Relaxed structures: amorphous SiO2/HfO2 with an oxide layer of 75% Be and 25% Mo

Each slab has the added oxide between SiO2 below and HfO2 above. Learned potentials melted, quenched and relaxed it. DFT then relaxed only its middle, for up to 12 steps.

A slab (Be6Hf24Mo2O108Si24), relaxed in r2SCAN:
164
Lattice="10.5 0 0 0 10.5 0 0 0 28" pbc="T T F"
O 6.974 1.133 5.003
O 1.548 0.157 5.227
O 4.211 0.313 5.184
O 9.504 0.503 5.193
O 8.792 3.213 5.193
Si 8.408 1.641 5.592
O 10.424 8.464 5.721
O 9.564 5.928 5.841
Si 5.689 0.572 5.854
Si 2.854 0.858 5.899
Si 0.152 10.073 5.886
O 3.076 2.492 5.974
Si 8.686 4.574 6.138
O 7.142 5.053 6.12
O 6.045 9.573 6.348
Si 9.586 7.378 6.618
O 4.683 4.481 6.736
O 8.088 7.968 6.717
O 5.433 1.809 6.89
Si 4.251 2.934 7.036
O 8.391 1.663 7.226
Si 5.97 5.375 7.183
O 5.741 6.997 7.262
Si 6.633 8.383 7.261
O 2.651 0.529 7.509
O 0.215 10.229 7.522
O 0.504 2.255 7.564
O 9.149 4.119 7.632
Si 9.465 2.589 8.028
Si 1.196 0.878 8.143
O 10.138 7.206 8.151
O 1.637 4.932 8.448
O 3.826 2.789 8.575
O 6.43 4.784 8.619
O 6.766 9.087 8.703
Si 0.913 6.396 8.904
O 2.215 7.367 9.182
Si 2.861 4.095 9.267
O 9.419 2.201 9.612
O 1.038 0.676 9.725
O 3.793 5.352 9.751
O 7.152 6.897 10.046
Si 6.955 5.28 10.087
O 4.755 7.892 10.084
Si 6.353 8.296 10.07
Si 3.463 6.91 10.154
O 0.229 6.112 10.321
O 8.461 4.724 10.388
Si 10.203 1.113 10.557
O 2.119 3.412 10.556
O 9.206 10.448 11.018
Si 9.643 5.388 11.239
O 6.013 4.822 11.263
O 6.859 9.233 11.281
O 2.912 6.909 11.703
Si 1.171 3.212 11.845
O 0.383 1.806 11.866
O 0.018 4.306 12.064
Si 8.055 9.996 12.096
O 2.858 9.482 12.222
O 9.041 6.414 12.339
O 0.588 8.083 12.325
Si 2.178 8.093 12.538
Be 5.596 4.84 12.662
O 4.166 1.292 12.84
O 7.566 0.724 12.972
Be 3.458 0.019 13.078
Si 9.757 7.642 13.13
O 8.749 8.903 13.118
O 2.09 3.312 13.208
O 5.14 3.733 13.539
O 5.708 6.285 13.476
O 5.922 9.036 13.746
Si 4.784 2.256 13.923
O 2.334 7.802 14.186
Be 7.352 1.289 14.339
O 10.136 7.12 14.61
Mo 6.007 7.587 14.582
O 3.115 10.256 14.757
O 5.9 1.608 14.917
O 3.168 5.185 14.91
Mo 2.113 3.896 14.952
O 0.497 4.616 15.015
O 3.598 2.351 15.22
O 8.53 1.632 15.322
O 7.601 7.381 15.348
Si 2.985 8.733 15.294
O 1.022 1.701 15.405
Be 10.12 5.844 15.354
Be 2.528 1.069 15.478
Be 10.001 1.248 15.526
O 4.402 7.921 15.662
O 2.316 8.788 16.813
O 9.797 5.931 16.917
O 2.222 3.633 16.964
O 6.426 0.649 17.13
O 9.943 0.648 17.059
O 2.809 0.941 17.113
Hf 4.836 1.862 17.07
O 6.418 3.194 17.125
O 6.179 5.938 17.127
Hf 8.073 1.917 17.347
O 9.786 3.169 17.296
O 9.738 8.424 17.281
O 2.774 6.281 17.359
Hf 7.999 7.238 17.418
O 6.283 8.437 17.388
Hf 0.929 7.217 17.544
Hf 1.006 1.991 17.576
Hf 4.629 7.098 17.665
Hf 6.274 4.524 18.64
Hf 9.719 4.582 18.691
Hf 2.737 4.659 18.688
Hf 9.8 9.848 18.698
Hf 6.361 9.903 18.721
Hf 2.799 9.966 18.668
O 4.577 0.478 18.751
O 4.421 3.186 18.784
O 8.036 5.747 18.813
O 8.136 0.518 18.896
O 0.903 5.766 18.943
O 1.072 0.502 19.004
O 7.999 3.227 19.147
O 4.551 5.672 19.087
O 1.098 8.463 19.119
O 4.334 8.474 19.116
O 1.078 3.248 19.204
O 8.059 8.478 19.164
O 2.761 4.363 20.808
O 6.272 4.36 20.811
O 9.768 4.362 20.811
O 2.764 9.61 20.803
O 6.272 9.61 20.805
O 9.767 9.611 20.804
O 2.763 1.833 21.003
O 6.268 1.833 21
O 9.765 1.834 21.006
O 2.767 7.082 21.004
O 6.265 7.081 21
O 9.764 7.081 21.004
Hf 1.014 2.949 21.295
Hf 4.515 2.947 21.287
Hf 8.017 2.951 21.292
Hf 1.014 8.196 21.285
Hf 4.516 8.197 21.288
Hf 8.015 8.199 21.286
Hf 2.764 0.358 22.39
Hf 6.267 0.362 22.39
Hf 9.765 0.359 22.391
Hf 2.764 5.611 22.395
Hf 6.265 5.613 22.394
Hf 9.764 5.612 22.397
O 1.014 1.504 22.821
O 4.516 1.506 22.813
O 8.015 1.508 22.82
O 1.017 4.315 22.771
O 4.512 4.316 22.759
O 8.02 4.316 22.769
O 1.014 6.758 22.818
O 4.517 6.758 22.821
O 8.011 6.76 22.818
O 1.018 9.562 22.76
O 4.516 9.565 22.759
O 8.018 9.565 22.761

A slab (Be6Hf24Mo2O108Si24), relaxed in r2SCAN:
164
Lattice="10.5 0 0 0 10.5 0 0 0 28" pbc="T T F"
O 3.003 5.303 5.002
O 2.218 7.992 5.035
O 0.328 6.162 5.235
O 0.389 10.054 5.272
Si 1.937 6.441 5.54
O 3.007 0.001 5.565
O 3.948 2.685 5.556
O 8.006 0.011 5.693
Si 4.059 4.326 5.848
O 5.602 4.932 5.782
O 9.13 8.247 5.761
Si 1.809 9.397 5.797
O 8.254 5.712 6
Si 9.542 6.713 6.113
Si 9.46 9.825 6.056
Si 3.913 1.186 6.274
O 5.473 0.71 6.43
Si 6.841 5.403 6.779
Si 6.946 0.243 6.936
O 2.064 6.485 7.165
O 3.537 4.511 7.329
O 1.465 8.93 7.36
O 9.767 10.467 7.546
O 6.519 6.773 7.603
O 10.076 6.903 7.64
O 3.166 1.264 7.72
O 7.048 4.171 7.835
O 6.835 9.361 7.806
O 7.665 1.368 7.888
Si 1.074 7.456 8
Si 9.141 1.09 8.562
O 1.416 4.253 8.747
Si 6.793 7.977 8.662
O 10.055 2.446 8.798
Si 3.027 4.215 8.854
O 9.308 4.78 9.055
Si 3.427 1.239 9.29
Si 7.751 4.388 9.326
Si 0.037 3.811 9.438
O 1.398 7.278 9.524
O 3.524 2.83 9.59
O 8.1 7.962 9.58
O 5.47 8.311 9.708
O 4.732 0.401 9.818
O 2.119 0.452 9.836
O 9.224 0.382 10.029
O 3.488 5.307 9.991
O 7.269 5.672 10.208
O 7.568 3.106 10.282
Si 4.857 9.499 10.67
Si 8.154 6.911 10.822
O 0.228 3.724 11.031
Si 0.741 7.249 10.978
O 9.752 6.685 11.066
Si 1.844 10.06 11.164
O 0.879 8.776 11.415
O 3.347 9.388 11.383
Si 9.683 0.588 11.568
Si 3.179 5.447 11.573
O 1.683 6.211 11.817
O 0.802 0.626 11.892
Si 7.621 2.767 11.905
O 5.839 9.553 12.011
O 6.399 1.787 12.224
O 9.03 1.933 12.168
O 7.508 7.368 12.195
O 4.353 6.3 12.283
O 2.782 4.151 12.447
O 8.959 9.831 12.351
Be 6.252 0.417 12.77
O 7.778 4.098 12.78
Hf 0.815 4.219 12.806
Be 6.376 8.172 12.753
Be 8.356 5.162 13.625
O 9.984 5.589 13.581
Si 4.473 6.626 13.883
Si 8.695 10.009 13.927
O 7.187 0.073 14.085
O 5.756 7.625 14.095
O 0.63 3.115 14.391
O 3.075 7.189 14.398
O 9.974 0.323 14.49
O 4.792 0.367 14.453
O 5.029 5.388 14.794
O 7.886 5.98 14.879
O 0.7 8.382 14.947
O 8.778 8.745 14.952
O 2.166 0.964 15.14
Hf 9.711 6.899 15.052
Be 6.162 0.227 15.213
Be 6.423 6.362 15.285
Be 10.326 9.568 15.458
O 4.112 2.781 15.744
Mo 3.786 1.062 15.784
Hf 0.315 1.775 15.766
O 8.779 2.09 16.004
Hf 2.213 7.759 16.087
O 6.523 3.764 16.461
O 3.351 9.403 16.487
O 5.957 0.625 16.649
O 0.333 6.376 16.571
Hf 4.7 4.698 16.734
O 3.256 6.135 16.842
O 0.069 10.294 16.816
O 6.11 6.317 16.868
Mo 8.037 3.217 17.155
O 9.249 4.466 17.447
O 0.877 2.439 17.573
O 3.369 1.116 17.676
O 3.425 3.808 18.114
O 6.875 8.847 18.145
O 1.92 8.032 18.252
O 9.601 8 18.291
Hf 6.652 0.231 18.502
O 7.548 2.304 18.542
Hf 10.035 6.125 18.54
Hf 3.293 9.585 18.509
Hf 6.419 7.034 18.733
Hf 10.228 9.756 18.676
Hf 2.359 2.379 18.808
Hf 3.109 6.362 18.845
O 4.449 7.966 18.876
O 4.954 5.514 19.166
O 8.16 5.869 19.242
O 1.544 0.104 19.289
O 8.552 0.073 19.27
O 1.312 5.432 19.289
O 4.882 0.096 19.352
O 3.1 1.555 20.937
O 6.597 1.555 20.934
O 10.098 1.557 20.934
O 3.1 6.802 20.921
O 6.603 6.806 20.92
O 10.107 6.803 20.918
O 3.103 4.273 21.12
O 6.601 4.276 21.113
O 10.102 4.275 21.118
O 3.101 9.527 21.125
O 6.6 9.529 21.129
O 10.103 9.529 21.122
Hf 1.351 0.144 21.416
Hf 4.851 0.144 21.421
Hf 8.352 0.144 21.418
Hf 1.353 5.39 21.401
Hf 4.852 5.392 21.399
Hf 8.352 5.393 21.399
Hf 3.102 2.808 22.519
Hf 6.601 2.811 22.514
Hf 10.1 2.809 22.516
Hf 3.101 8.051 22.509
Hf 6.602 8.053 22.51
Hf 10.103 8.052 22.506
O 1.347 1.51 22.891
O 4.853 1.513 22.894
O 8.349 1.515 22.89
O 1.352 3.953 22.934
O 4.853 3.957 22.935
O 8.348 3.959 22.933
O 1.351 6.754 22.877
O 4.855 6.76 22.872
O 8.354 6.76 22.872
O 1.351 9.197 22.938
O 4.848 9.2 22.944
O 8.354 9.201 22.939

A slab (Be6Hf24Mo2O108Si24), relaxed in r2SCAN:
164
Lattice="10.5 0 0 0 10.5 0 0 0 28" pbc="T T F"
O 7.656 1.917 5.239
O 2.867 2.865 5.204
O 5.545 3.432 5.17
O 0.218 3.483 5.165
O 0.972 0.906 5.302
O 0.403 8.743 5.359
O 8.999 10.304 5.358
O 10.279 6.094 5.476
O 8.203 4.44 5.575
Si 1.363 2.436 5.692
Si 7.058 3.302 5.787
Si 9.795 4.607 5.926
O 2.228 7.192 5.888
Si 0.024 10.211 5.88
Si 4.264 2.882 6.05
Si 7.805 0.562 6.104
Si 0.621 7.326 6.099
O 6.435 10.212 6.1
O 4.045 9.175 6.349
O 4.459 1.349 6.578
Si 3.308 7.849 6.897
Si 5.028 10.358 6.882
O 4.31 6.599 7.187
O 1.403 2.57 7.314
O 4.238 3.925 7.307
O 6.815 3.069 7.358
O 10.083 4.404 7.537
O 0.079 10.281 7.518
O 8.265 0.832 7.649
O 2.075 5.135 7.719
O 0.199 7.421 7.684
Si 3.682 5.298 7.941
Si 1.043 3.939 8.114
O 2.537 8.238 8.286
O 6.339 5.415 8.393
O 5.268 10.115 8.461
Si 9.358 0.05 8.57
Si 6.851 3.89 8.749
O 8.844 9.038 8.905
Si 9.94 7.823 9.076
Si 4.107 9.019 9.155
O 4.112 5.468 9.516
O 5.124 7.82 9.533
Si 5.55 6.262 9.573
O 9.842 1.016 9.708
O 1.035 3.689 9.701
O 8.189 4.2 9.657
O 5.994 3.021 9.833
O 9.172 6.577 9.771
O 0.379 8.415 10.268
O 3.554 9.752 10.455
O 2.262 1.561 10.635
Si 8.221 5.563 10.563
O 6.679 6.155 10.741
Si 1.376 2.894 11.088
Si 9.393 1.222 11.25
O 7.878 1.733 11.297
Si 6.485 2.526 11.299
Si 2.688 0.224 11.389
O 10.462 2.322 11.737
Si 0.121 9.075 11.732
O 9.44 10.204 11.847
O 5.351 1.554 11.88
O 1.468 9.915 12.026
O 8.64 5.239 12.122
O 2.171 3.735 12.152
O 6.566 3.726 12.387
O 3.377 0.482 12.873
O 0.005 8.015 12.913
Si 7.523 4.718 13.199
Si 4.645 1.477 13.328
Be 2.577 3.396 13.604
O 6.589 6.084 13.564
O 1.545 1.944 14.019
O 4.037 2.769 14.007
O 9.126 1.591 14.133
Be 2.202 0.416 14.202
O 5.561 0.557 14.344
O 7.887 4.197 14.668
O 2.171 4.319 14.826
Hf 0.667 8.132 14.784
O 5.146 8.283 14.757
O 0.683 10.304 14.788
Mo 6.559 7.258 14.926
Mo 0.061 1.618 15.04
O 8.026 8.173 14.985
Be 4.694 9.847 15.096
O 2.414 7.454 15.227
O 3.221 10.342 15.247
O 10.207 6.459 15.283
Be 0.748 4.971 15.351
O 10.371 3.577 15.487
Be 6.142 0.834 15.761
Hf 8.439 3.418 16.425
O 6.958 1.881 16.464
O 6.725 6.423 16.515
O 1.731 1.751 16.628
Hf 2.822 3.607 16.577
O 5.402 10.093 16.574
O 9.636 1.648 16.8
O 1.5 5.404 16.784
O 10.496 8.585 16.758
O 4.193 5.207 16.934
Hf 8.988 7.191 16.919
O 4.301 2.125 17.01
Hf 2.969 6.889 17.038
Hf 3.201 0.357 17.21
O 9.158 5.232 17.279
O 2.85 8.858 17.539
O 7.747 8.675 17.806
O 6.99 3.848 17.964
Hf 5.889 2.037 18.318
Hf 0.493 1.85 18.397
O 1.745 3.547 18.378
Hf 5.627 5.256 18.366
Hf 5.854 9.184 18.403
Be 8.343 10.066 18.367
Hf 0.4 5.199 18.482
Hf 0.955 8.832 18.543
O 4.915 7.241 18.612
O 1.743 0.247 18.681
O 7.069 0.34 18.738
O 1.806 6.923 18.701
O 9.801 7.152 18.843
O 4.53 0.226 18.904
O 9.738 10.452 18.893
O 9.772 3.476 18.951
O 4.66 3.659 19.004
O 0.48 1.889 20.561
O 5.729 1.888 20.559
O 0.482 5.39 20.562
O 5.732 5.39 20.561
O 0.481 8.889 20.56
O 5.731 8.888 20.561
O 3.202 1.887 20.755
O 8.453 1.886 20.754
O 3.202 5.385 20.756
O 8.453 5.386 20.756
O 3.203 8.884 20.756
O 8.453 8.886 20.756
Hf 4.316 0.136 21.043
Hf 9.566 0.136 21.043
Hf 4.316 3.635 21.044
Hf 9.568 3.635 21.044
Hf 4.317 7.136 21.045
Hf 9.567 7.137 21.044
Hf 1.731 1.885 22.144
Hf 6.98 1.884 22.144
Hf 1.731 5.384 22.147
Hf 6.981 5.384 22.146
Hf 1.731 8.883 22.146
Hf 6.981 8.884 22.144
O 0.435 0.138 22.517
O 5.684 0.14 22.517
O 0.434 3.638 22.518
O 5.685 3.638 22.516
O 0.434 7.14 22.52
O 5.684 7.138 22.52
O 2.876 0.134 22.567
O 8.126 0.134 22.567
O 2.877 3.634 22.57
O 8.127 3.634 22.569
O 2.876 7.132 22.569
O 8.125 7.134 22.568

A slab (Be6Hf24Mo2O108Si24), relaxed in r2SCAN:
164
Lattice="10.5 0 0 0 10.5 0 0 0 28" pbc="T T F"
O 1.528 5.65 5.085
O 10.086 7.745 5.185
O 4.692 8.739 5.226
O 2.846 0.21 5.334
O 2.357 2.89 5.287
O 7.409 8.107 5.273
O 0.362 1.265 5.36
O 3.949 4.829 5.71
O 2.122 8.178 5.705
Si 1.901 1.433 5.848
Si 2.369 4.428 5.84
Si 0.961 7.053 5.767
O 8.904 10.155 5.754
Si 8.849 8.543 5.906
Si 3.306 9.261 5.932
O 8.444 2.309 5.986
O 6.804 4.389 5.999
Si 5.981 8.136 6.036
Si 9.491 1.085 6.206
Si 5.364 5.053 6.48
O 5.612 6.641 6.52
Si 8.04 3.655 6.809
O 9.398 4.539 7.061
O 1.598 4.3 7.296
O 0.579 6.617 7.284
O 6.166 9.104 7.344
O 1.927 1.31 7.481
O 8.875 8.168 7.48
O 3.611 9.394 7.532
O 9.86 1.13 7.793
Si 0.256 5.11 7.799
O 5.057 4.369 7.911
O 7.438 3.297 8.286
Si 4.966 9.235 8.423
Si 0.757 1.27 8.598
Si 6.08 3.803 9.002
Si 8.921 8.295 9.09
O 0.179 5.28 9.412
O 4.84 7.921 9.36
O 5.042 10.491 9.446
O 1.208 0.006 9.523
O 0.473 2.539 9.538
O 8.248 9.688 9.625
O 10.432 8.302 9.698
O 8.09 7.081 9.778
O 5.397 2.622 9.854
O 6.241 5.079 9.958
O 8.65 1.58 10.446
O 2.45 8.146 10.444
Si 1.149 9.123 10.369
Si 9.943 2.471 10.787
O 2.956 3.351 10.846
Si 4.029 7.883 10.768
Si 8.095 0.147 10.9
Si 10.498 5.165 11.048
Si 5.103 0.067 11.068
Si 4.415 2.87 11.13
O 9.43 3.917 11.194
Si 5.698 5.385 11.443
Si 8.143 6.882 11.416
O 6.628 0.274 11.509
O 4.474 6.49 11.471
O 9.666 6.407 11.697
O 4.502 9.184 11.66
O 4.309 1.327 11.777
O 0.906 9.611 11.917
O 0.29 1.76 11.986
O 1.24 4.863 11.982
O 5.206 3.975 12.078
O 7.053 5.902 12.136
O 7.8 8.29 12.057
Be 2.277 3.766 12.16
O 9.001 10.375 12.302
Si 0.092 0.311 12.645
Be 8.528 9.035 13.072
O 2.968 3.09 13.484
Be 3.644 1.652 13.598
O 2.891 0.343 14.168
O 0.148 0.374 14.22
O 4.193 8.039 14.198
O 5.128 1.416 14.329
O 2.941 5.587 14.503
O 9.045 8.768 14.461
Be 3.456 4.034 14.598
O 9.023 5.947 14.604
O 7.229 3.457 14.781
O 1.409 7.987 14.957
O 6.442 9.36 15.137
Hf 4.607 10.078 15.056
Mo 3.095 7.18 15.219
Mo 8.518 4.456 15.431
Hf 1.477 10.23 15.551
O 4.416 3.715 15.738
Hf 10.002 7.458 15.687
O 10.04 3.674 15.797
Hf 5.758 2.396 16.004
Hf 8.067 9.742 16.032
O 3.238 9.265 16.346
O 7.727 1.18 16.466
O 3.971 6.671 16.702
O 10.301 9.329 16.722
O 4.875 0.676 16.818
O 1.359 1.119 16.828
O 8.279 7.589 16.822
O 0.619 6.358 17.026
O 8.049 4.953 17.087
Hf 10.441 4.384 17.848
O 6.579 3.042 17.95
O 8.028 9.731 18.097
Be 6.86 4.53 18.161
O 1.551 3.5 18.32
Be 9.702 9.602 18.273
O 9.47 2.776 18.438
Hf 7.84 1.433 18.532
Hf 4.376 10.075 18.459
O 5.703 8.367 18.572
Hf 1.049 1.647 18.682
Hf 4.347 6.795 18.707
Hf 1.123 7.278 18.842
Hf 7.777 7.773 18.752
O 2.942 8.328 18.774
O 6.287 5.759 18.952
O 9.864 0.425 19.12
O 9.817 8.263 19.059
O 2.733 0.519 19.175
O 6.079 0.491 19.216
O 9.917 5.681 19.231
O 2.622 5.848 19.201
O 0.958 1.722 20.831
O 4.459 1.721 20.833
O 7.961 1.724 20.832
O 0.961 6.971 20.83
O 4.46 6.971 20.828
O 7.959 6.973 20.83
O 0.964 4.445 21.026
O 4.462 4.444 21.027
O 7.962 4.446 21.026
O 0.966 9.696 21.028
O 4.462 9.695 21.028
O 7.962 9.697 21.027
Hf 2.715 0.31 21.318
Hf 6.212 0.31 21.317
Hf 9.714 0.31 21.315
Hf 2.712 5.559 21.314
Hf 6.212 5.56 21.314
Hf 9.713 5.56 21.313
Hf 0.962 2.973 22.415
Hf 4.462 2.974 22.417
Hf 7.962 2.974 22.415
Hf 0.963 8.223 22.414
Hf 4.462 8.222 22.415
Hf 7.961 8.224 22.414
O 2.71 1.682 22.787
O 6.212 1.681 22.787
O 9.712 1.678 22.787
O 2.712 4.123 22.844
O 6.213 4.122 22.841
O 9.712 4.119 22.838
O 2.714 6.931 22.784
O 6.21 6.93 22.785
O 9.711 6.928 22.785
O 2.713 9.372 22.846
O 6.212 9.371 22.843
O 9.713 9.368 22.838

A slab (Be6Hf24Mo2O108Si24), relaxed in r2SCAN:
164
Lattice="10.5 0 0 0 10.5 0 0 0 28" pbc="T T F"
O 2.196 9.582 5.015
O 3.457 1.497 5.155
O 4.907 9.695 5.174
O 2.229 6.995 5.3
O 3.56 4.339 5.398
O 10.252 8.343 5.531
Si 3.481 10.419 5.586
Si 1.383 8.343 5.734
O 7.583 8.795 5.785
Si 3.714 2.834 6.085
Si 2.72 5.62 6.064
O 10.402 2.577 6.295
Si 6.082 9.27 6.25
O 9.355 0.16 6.371
O 1.267 4.969 6.385
Si 9.071 9.065 6.442
O 5.261 2.635 6.605
O 6.335 0.138 7.066
Si 0.986 3.529 7.059
O 5.471 8.047 7.114
Si 9.438 1.567 7.151
O 2.467 2.821 7.181
O 3.37 10.364 7.226
O 7.912 2.169 7.304
O 3.667 6.087 7.311
O 1.453 8.596 7.34
Si 6.341 1.71 7.421
O 9.073 8.654 8.03
Si 4.519 7.212 8.123
Si 2.511 9.425 8.244
O 0.241 3.894 8.432
O 10.253 1.353 8.545
O 9.43 6.233 8.771
O 3.45 8.221 8.834
O 5.771 1.718 8.953
O 5.508 6.474 9.144
O 1.561 10.133 9.286
Si 9.261 7.756 9.353
Si 10.328 5.029 9.504
Si 0.364 0.636 9.815
O 7.76 7.838 10.036
O 1.25 5.574 10.13
Si 6.514 6.825 10.338
Si 5.535 1.118 10.432
O 10.416 8.088 10.466
O 9.677 10.479 10.637
O 3.973 0.687 10.747
O 1.343 1.627 10.662
O 9.421 4.415 10.709
O 6.594 10.418 10.761
O 7.046 5.452 10.93
O 5.976 2.326 11.428
O 5.713 7.792 11.407
Be 8.432 0.114 11.508
Si 2.509 0.833 11.492
O 3.663 5.927 11.506
Be 6.699 9.05 11.475
Si 1.986 5.773 11.552
Si 8.33 4.953 11.818
Si 0.746 8.592 11.834
O 1.875 9.825 11.826
O 1.539 7.195 12.212
O 8.485 1.438 12.366
O 1.789 4.449 12.45
O 7.878 9.272 12.464
Si 7.096 2.289 12.579
O 2.723 1.887 12.732
O 7.697 3.774 12.746
O 8.95 6.086 12.737
Mo 4.55 6.785 12.93
O 10.308 9.002 13.094
Si 1.715 3.055 13.286
O 3.971 8.428 13.338
O 0.264 2.526 13.43
O 6.069 6.341 13.489
Be 9.396 2.044 13.591
O 6.491 1.479 13.839
Si 8.825 9.012 13.757
O 3.672 5.698 14.222
Be 8.885 6.17 14.266
O 4.184 0.613 14.604
O 2.307 3.492 14.812
O 8.775 7.705 14.772
Be 5.373 1.758 14.857
O 8.465 10.109 14.923
O 8.68 2.191 14.958
O 4.945 3.338 15.026
Be 7.569 1.085 15.076
Si 3.678 4.338 15.101
Mo 3.905 9.452 15.071
O 8.954 5.029 15.23
O 2.207 8.934 15.316
O 5.408 8.522 15.388
O 6.391 1.537 16.258
Hf 9.066 3.532 16.378
O 3.623 4.651 16.725
Hf 8.823 8.692 16.681
O 0.234 2.061 16.787
O 0.385 4.553 16.932
O 0.091 9.802 16.932
O 3.949 9.903 16.939
O 3.57 2.064 17.032
O 7.14 4.128 17.081
O 3.606 7.422 17.13
O 7.097 9.676 17.082
Hf 5.388 3.07 17.203
Hf 1.821 3.094 17.276
O 10.346 7.356 17.339
Hf 1.684 8.42 17.348
O 7.448 7.217 17.376
Hf 5.526 8.361 17.478
O 8.678 1.823 18.21
Hf 10.445 0.722 18.357
Hf 7.141 0.592 18.471
Hf 3.613 0.66 18.522
Hf 7.053 5.599 18.476
Hf 0.241 5.742 18.484
Hf 3.614 5.912 18.489
O 5.44 1.74 18.739
O 1.784 1.705 18.765
O 5.396 6.871 18.822
O 1.865 6.957 18.793
O 1.974 4.433 18.917
O 5.275 4.415 18.864
O 8.92 4.875 18.916
O 1.986 9.689 18.859
O 8.878 9.782 18.916
O 5.341 9.697 18.998
O 0.131 0.399 20.589
O 3.627 0.397 20.589
O 7.13 0.398 20.591
O 3.63 5.649 20.609
O 0.131 5.65 20.607
O 7.133 5.651 20.608
O 0.132 3.127 20.798
O 3.635 3.125 20.798
O 7.134 3.127 20.799
O 0.131 8.372 20.79
O 3.632 8.373 20.792
O 7.132 8.372 20.791
Hf 1.884 4.241 21.094
Hf 5.383 4.241 21.094
Hf 8.883 4.243 21.094
Hf 1.882 9.49 21.074
Hf 5.383 9.489 21.074
Hf 8.883 9.488 21.074
Hf 0.133 1.652 22.177
Hf 3.633 1.651 22.177
Hf 7.134 1.652 22.178
Hf 0.132 6.908 22.187
Hf 3.632 6.91 22.188
Hf 7.131 6.909 22.188
O 1.883 0.364 22.542
O 5.381 0.363 22.541
O 8.885 0.362 22.542
O 1.883 2.802 22.613
O 5.385 2.802 22.616
O 8.883 2.801 22.616
O 1.88 5.617 22.562
O 5.382 5.617 22.562
O 8.881 5.617 22.563
O 1.881 8.058 22.607
O 5.382 8.059 22.609
O 8.882 8.058 22.609

A slab (Be6Hf24Mo2O108Si24), relaxed in r2SCAN:
164
Lattice="10.5 0 0 0 10.5 0 0 0 29" pbc="T T F"
O 2.8 1.732 5.473
O 3.78 4.45 5.566
O 2.109 9.531 5.706
O 5.702 6.305 5.821
O 2.849 6.98 5.898
Si 4.111 5.93 6.217
Si 3.501 2.99 6.255
O 8.087 7.658 6.292
Si 2.239 0.499 6.404
Si 1.842 8.138 6.547
O 0.204 7.961 6.604
O 4.866 2.257 6.745
O 8.111 5.045 6.694
Si 7.133 6.383 6.694
O 0.777 1.049 6.831
O 9.102 10.183 6.809
O 8.94 2.442 7.119
Si 9.228 8.556 7.061
Si 9.775 1.052 7.418
O 2.535 3.349 7.52
O 3.264 0.193 7.685
Si 8.142 3.76 7.719
O 4.159 5.885 7.841
O 6.579 3.515 7.997
O 2.259 8.384 8.116
Si 5.511 2.351 8.22
O 6.653 6.576 8.236
O 4.837 8.443 8.25
Si 3.508 9.333 8.579
Si 5.133 6.892 8.684
O 8.918 8.432 8.652
O 6.283 1.079 8.866
O 9.939 0.973 9.038
Si 2.794 3.078 9.089
O 8.663 4.085 9.23
O 4.367 2.756 9.289
O 1.926 1.825 9.553
O 2.423 4.431 9.957
O 3.499 9.697 10.113
Si 0.485 1.456 10.156
Si 8.458 8.491 10.221
O 4.942 6.634 10.267
Si 6.811 0.741 10.384
O 0.007 5.34 10.439
O 7.759 9.943 10.389
Si 9.506 4.109 10.574
O 10.389 2.774 10.832
O 7.295 7.499 10.836
Si 1.536 5.286 11.034
O 7.672 1.909 11.072
O 0.749 0.247 11.168
O 9.736 8.201 11.177
O 5.475 0.553 11.284
O 1.664 6.933 11.288
Si 5.821 7.276 11.475
Si 4.301 9.983 11.479
O 8.54 4.202 11.869
O 5.035 8.626 11.979
Si 0.444 7.659 12.121
Si 7.985 2.776 12.415
O 1.586 4.649 12.495
Si 1.536 10.409 12.535
O 3.147 10.434 12.483
O 5.724 6.484 12.902
O 1.054 8.924 12.936
O 6.605 3.02 13.186
O 9.132 2.062 13.327
O 10.449 6.658 13.357
O 1.119 1.007 13.616
Be 0.981 5.397 13.633
O 6.975 8.438 14.076
O 4.54 1.533 14.262
Si 10.283 1.537 14.341
Mo 5.316 7.585 14.433
Si 5.965 2.244 14.458
O 6.947 0.902 14.652
Be 9.451 6.784 14.68
O 3.628 6.855 14.713
O 4.66 9.227 14.836
Be 4.705 0.246 14.997
O 9.694 0.166 15.072
O 1.318 5.215 15.13
Hf 7.865 9.807 15.203
O 9.044 5.455 15.298
O 0.29 2.643 15.376
O 9.294 8.137 15.499
O 5.99 3.243 15.707
O 5.927 6.897 15.966
Hf 10.206 4.309 16.297
Hf 2.387 6.442 16.263
O 5.204 0.583 16.544
Be 7.12 3.815 16.487
O 1.65 8.312 16.595
O 8.48 3.095 16.691
Hf 10.428 9.18 16.758
O 7.956 10.095 17.223
O 0.611 5.866 17.421
O 0.082 0.59 17.515
O 3.455 2.622 17.546
O 3.624 5.455 17.523
O 6.754 4.743 17.717
Mo 4.816 1.417 18.021
Hf 5.603 6.494 17.978
O 3.246 0.275 18.076
Hf 8.9 1.666 18.062
Hf 1.649 1.654 18.343
O 6.718 1.792 18.272
O 0.064 3.138 18.27
O 4.229 7.941 18.25
O 10.03 8.54 18.65
O 6.951 7.726 18.751
Hf 7.162 9.614 19.09
Hf 3.364 4.233 19.236
Hf 0.253 6.637 19.171
Hf 3.244 9.171 19.323
Hf 6.743 3.668 19.391
O 4.931 2.787 19.513
O 5.273 10.464 19.484
O 1.496 0.085 19.738
O 8.676 0.242 19.72
O 8.601 2.919 19.664
Be 9.86 3.881 19.719
O 5.251 5.36 19.727
O 9.214 5.432 19.695
O 2.113 2.781 19.785
O 1.826 5.491 19.789
O 1.639 8.103 19.776
Be 0.501 9.278 19.824
O 0.021 4.211 21.377
O 3.522 4.21 21.374
O 7.021 4.209 21.376
O 0.02 9.461 21.374
O 3.522 9.459 21.375
O 7.021 9.46 21.375
O 0.021 1.488 21.571
O 3.522 1.486 21.57
O 7.022 1.487 21.572
O 0.023 6.739 21.568
O 3.522 6.737 21.572
O 7.023 6.736 21.572
Hf 1.77 0.374 21.856
Hf 5.272 0.374 21.859
Hf 8.77 0.375 21.859
Hf 1.771 5.625 21.859
Hf 5.271 5.624 21.859
Hf 8.772 5.624 21.859
Hf 0.022 2.96 22.96
Hf 3.522 2.96 22.958
Hf 7.021 2.962 22.96
Hf 0.022 8.209 22.957
Hf 3.522 8.21 22.959
Hf 7.023 8.209 22.959
O 1.775 4.255 23.331
O 5.268 4.255 23.332
O 8.768 4.256 23.334
O 1.77 9.505 23.33
O 5.271 9.504 23.332
O 8.77 9.505 23.332
O 1.771 1.814 23.382
O 5.271 1.814 23.383
O 8.772 1.816 23.384
O 1.77 7.064 23.384
O 5.272 7.064 23.384
O 8.774 7.064 23.384
